Relaxed structures from a DFT study of the C11b WSi2(110) / 7 atomic planes of N-terminated rock-salt TaN(111) / C11b WSi2(110) junction

They can include metastable forms and reference structures, such as a clean host or a free molecule. Learned potentials proposed many of the starting structures, and made any amorphous part.

One of the parted halves (30 Si and 15 W atoms), relaxed in r2SCAN with the first 18 atoms held:
45
Lattice="7.9443 0 0 -3.9721 6.9163 0 0 0 43" pbc="T T F"
Si 1.307 0 6.5
W 3.972 0 6.5
Si 6.637 0 6.5
W 0 2.305 6.5
Si 2.665 2.305 6.5
Si 5.279 2.305 6.5
Si -1.307 4.611 6.5
Si 1.307 4.611 6.5
W 3.972 4.611 6.5
W 0 0 8.759
Si 2.665 0 8.759
Si 5.279 0 8.759
Si -1.307 2.305 8.759
Si 1.307 2.305 8.759
W 3.972 2.305 8.759
W 0 4.611 8.759
Si 2.665 4.611 8.759
Si 5.279 4.611 8.759
Si 1.316 0 11.018
W 3.972 -0.001 11.003
Si 6.627 -0.001 11.018
W -0.001 2.305 11.003
Si 2.655 2.305 11.018
Si 5.289 2.305 11.018
Si -1.318 4.611 11.018
Si 1.317 4.611 11.018
W 3.971 4.61 11.003
W 7.943 -0.001 13.239
W 3.971 2.305 13.24
W -0.002 4.61 13.24
Si -1.313 2.305 13.295
Si 1.309 2.305 13.295
Si 2.659 4.61 13.295
Si 5.281 4.61 13.295
Si -1.313 6.916 13.295
Si 1.309 6.915 13.295
W -0.002 2.304 15.406
W 3.969 4.609 15.407
W -0.003 6.915 15.406
Si 2.702 2.303 15.562
Si 5.237 2.304 15.563
Si -1.269 4.609 15.562
Si 1.266 4.61 15.563
Si -2.707 6.914 15.562
Si 2.703 6.915 15.562

One of the parted halves (28 N, 28 Si, 21 Ta and 14 W atoms), relaxed in r2SCAN with the first 18 atoms held:
91
Lattice="7.9443 0 0 -3.9721 6.9163 0 0 0 43" pbc="T T F"
Si 1.411 0.758 33.478
W 4.076 0.758 33.478
Si 6.741 0.758 33.478
W 0.104 3.064 33.478
Si 2.769 3.064 33.478
Si 5.384 3.064 33.478
Si -1.203 5.369 33.478
Si 1.411 5.369 33.478
W 4.076 5.369 33.478
W 0.104 0.758 35.737
Si 2.769 0.758 35.737
Si 5.384 0.758 35.737
Si -1.203 3.064 35.737
Si 1.411 3.064 35.737
W 4.076 3.064 35.737
Si -2.561 5.369 35.737
W 0.104 5.369 35.737
Si 2.769 5.369 35.737
N -3.276 5.863 16.836
N 2.238 3.891 17.298
N 3.003 1.135 17.4
N 0.022 2.097 17.456
N 5.166 3.074 17.524
N -0.433 5.172 17.497
N 5.805 0.13 17.563
Ta 1.189 0.604 17.662
Ta 3.026 5.569 17.815
Ta 3.48 2.786 18.489
Ta 0.561 3.782 18.478
Ta -2.171 4.734 18.48
Ta 0.103 6.815 18.548
Ta 6.323 1.869 18.617
N -3.445 6.427 19.437
N 2.239 4.21 19.867
N 2.955 1.346 20.03
N -0.536 5.231 20.047
N 5.611 0.438 20.122
N -0.065 2.42 20.103
N 5.136 3.273 20.058
Ta 7.543 0.566 21.118
Ta 3.991 4.826 21.083
Ta -1.832 6.601 21.121
Ta 1.309 5.627 21.161
Ta 1.693 2.547 21.286
Ta 4.512 1.738 21.438
Ta -1.181 3.674 21.45
N -0.014 6.852 22.442
N 6.309 1.832 22.479
N 3.375 3.241 22.471
N 0.676 4.03 22.455
N 2.89 6.025 22.641
N 1.078 0.906 22.656
N -2.41 5.095 22.651
Ta 2.876 1.405 23.675
Ta -0.065 2.417 23.735
Ta 5.099 3.264 23.753
Ta -0.546 5.257 23.755
Ta 5.614 0.435 23.932
Ta 2.217 4.303 23.9
Ta -3.36 6.28 24.208
N 1.148 5.673 24.847
N -1.526 6.665 24.929
N 7.294 0.768 25.034
N 1.663 2.698 24.956
N -1.102 3.681 25.033
N 4.475 1.719 25.111
N 3.914 4.535 25.066
Si 1.552 2.394 26.694
Si 3.849 1.651 26.771
Si -1.246 3.913 26.776
Si 4.431 4.638 26.753
W -0.142 0.634 26.93
W -1.862 6.6 26.919
W 0.135 3.074 28.815
Si 5.374 3.041 28.905
Si 2.775 3.125 28.861
Si 1.423 5.384 28.938
Si 6.653 0.729 29.043
W 4.066 5.347 29.042
Si -1.147 5.36 28.959
Si 1.438 0.823 29.081
W 4.091 0.789 29.062
W 0.11 0.779 31.239
Si 2.768 0.771 31.244
Si 5.391 0.754 31.25
Si -1.205 3.058 31.189
Si 1.424 3.082 31.188
W 4.084 3.061 31.232
W 0.097 5.35 31.222
Si -2.545 5.358 31.21
Si 2.749 5.365 31.214

One of the parted halves (28 N, 30 Si, 21 Ta and 15 W atoms), relaxed in r2SCAN with the first 18 atoms held:
94
Lattice="7.9443 0 0 -3.9721 6.9163 0 0 0 43" pbc="T T F"
Si 1.307 0 6.5
W 3.972 0 6.5
Si 6.637 0 6.5
W 0 2.305 6.5
Si 2.665 2.305 6.5
Si 5.279 2.305 6.5
Si -1.307 4.611 6.5
Si 1.307 4.611 6.5
W 3.972 4.611 6.5
W 0 0 8.759
Si 2.665 0 8.759
Si 5.279 0 8.759
Si -1.307 2.305 8.759
Si 1.307 2.305 8.759
W 3.972 2.305 8.759
W 0 4.611 8.759
Si 2.665 4.611 8.759
Si 5.279 4.611 8.759
W 3.973 0.016 11.015
W -0.001 2.308 11.004
Si 2.672 2.309 11.007
Si 5.27 2.304 11.008
Si -1.306 4.614 11.02
Si 1.313 4.616 11.017
W 3.971 4.595 11.019
Si -2.669 6.915 11.015
Si 2.66 6.914 11.014
Si 1.333 2.308 13.205
Si 6.609 2.311 13.206
W 3.976 6.89 13.241
Si 5.276 -0.001 13.318
W 3.969 2.303 13.324
W -0.003 4.649 13.251
Si 2.674 4.62 13.329
Si 5.277 4.618 13.288
Si -1.309 6.914 13.267
W -0.003 2.305 15.292
Si 2.537 2.173 15.53
Si 5.378 2.42 15.53
Si -1.218 4.618 15.526
Si -2.75 6.914 15.517
Si 6.537 0.107 15.576
Si 1.418 4.529 15.578
W 3.948 4.678 15.635
W 0.033 6.874 15.637
N 4.997 3.214 17.142
N 5.689 0.285 17.24
N 2.878 1.376 17.162
N 2.252 4.391 17.238
N -0.599 5.267 17.184
N -3.324 6.241 17.162
N -0.023 2.313 17.375
Ta 3.975 0.002 18.536
Ta 1.139 1.008 18.501
Ta 6.243 1.975 18.526
Ta 3.395 2.975 18.506
Ta 0.55 3.962 18.544
Ta -2.286 4.936 18.475
Ta 2.834 5.928 18.543
N 2.861 1.336 19.847
N 5.083 3.277 19.831
N -3.391 6.255 19.818
N -0.024 2.335 19.899
N 2.295 4.27 19.945
N -0.628 5.283 19.905
N 5.684 0.376 19.953
Ta 1.114 5.594 21.106
Ta -0.382 0.701 21.277
Ta 4.488 1.748 21.325
Ta 1.663 2.537 21.309
Ta -1.254 3.641 21.325
Ta 4.162 4.636 21.268
Ta -1.801 6.676 21.271
N 6.252 1.827 22.495
N 3.318 3.144 22.528
N 0.604 4.072 22.51
N 2.807 5.947 22.462
N 0.072 6.845 22.501
N 1.137 0.89 22.726
N -2.21 5.149 22.701
Ta 5.171 3.317 23.7
Ta 2.882 1.424 23.785
Ta 0.005 2.364 23.779
Ta 5.72 0.42 24.025
Ta 2.358 4.299 24.045
Ta -0.53 5.3 24.103
Ta -3.296 6.308 24.249
N 4.553 1.683 24.834
N 1.699 2.683 24.842
N 7.402 0.725 24.94
N -1.093 3.653 24.863
N 4.031 4.624 24.945
N 1.214 5.651 24.922
N -1.586 6.675 25.004

One of the parted halves (30 Si and 15 W atoms), relaxed in r2SCAN with the first 18 atoms held:
45
Lattice="7.9443 0 0 -3.9721 6.9163 0 0 0 43" pbc="T T F"
Si 1.411 0.758 33.478
W 4.076 0.758 33.478
Si 6.741 0.758 33.478
W 0.104 3.064 33.478
Si 2.769 3.064 33.478
Si 5.384 3.064 33.478
Si -1.203 5.369 33.478
Si 1.411 5.369 33.478
W 4.076 5.369 33.478
W 0.104 0.758 35.737
Si 2.769 0.758 35.737
Si 5.384 0.758 35.737
Si -1.203 3.064 35.737
Si 1.411 3.064 35.737
W 4.076 3.064 35.737
Si -2.561 5.369 35.737
W 0.104 5.369 35.737
Si 2.769 5.369 35.737
Si 2.811 0.758 26.675
Si 5.346 0.76 26.674
Si -1.159 3.065 26.674
Si 1.375 3.065 26.675
Si -2.599 5.369 26.674
Si 2.811 5.371 26.675
W 0.106 0.76 26.83
W 4.078 3.064 26.831
W 0.106 5.37 26.831
Si 1.417 0.759 28.942
Si 6.739 0.76 28.942
Si 2.767 3.064 28.942
Si 5.389 3.065 28.942
Si -1.205 5.37 28.942
Si 1.417 5.37 28.942
W 4.078 0.759 28.997
W 0.106 3.065 28.997
W 4.079 5.37 28.997
W 0.105 0.759 31.234
Si 2.761 0.759 31.219
Si 5.395 0.759 31.219
Si -1.211 3.065 31.219
Si 1.422 3.065 31.219
W 4.077 3.065 31.234
Si -2.55 5.37 31.219
W 0.105 5.37 31.234
Si 2.761 5.37 31.218
